Relaxed crystal structures

BaSbAs (P21/m), relaxed in r2SCAN:
{"group": "P2_1/m", "cell": {"a": 4.631, "b": 4.373, "c": 9.992, "beta": 101.54}, "sites": [["Ba", "2e", 0.0881, 0.25, 0.2016], ["Sb", "2e", 0.7017, 0.25, 0.4918], ["As", "2e", 0.4733, 0.25, 0.9354]]}

BaPdSn (Pnma), relaxed in r2SCAN:
{"group": "Pnma", "cell": {"a": 7.954, "b": 4.983, "c": 8.136}, "sites": [["Ba", "4c", 0.037, 0.25, 0.6653], ["Pd", "4c", 0.3046, 0.25, 0.3803], ["Sn", "4c", 0.1448, 0.25, 0.0707]]}

BaAgGa (P213), relaxed in r2SCAN:
{"group": "P2_13", "cell": {"a": 7.035}, "sites": [["Ba", "4a", 0.118, 0.118, 0.118], ["Ag", "4a", 0.8389, 0.8389, 0.8389], ["Ga", "4a", 0.4166, 0.4166, 0.4166]]}
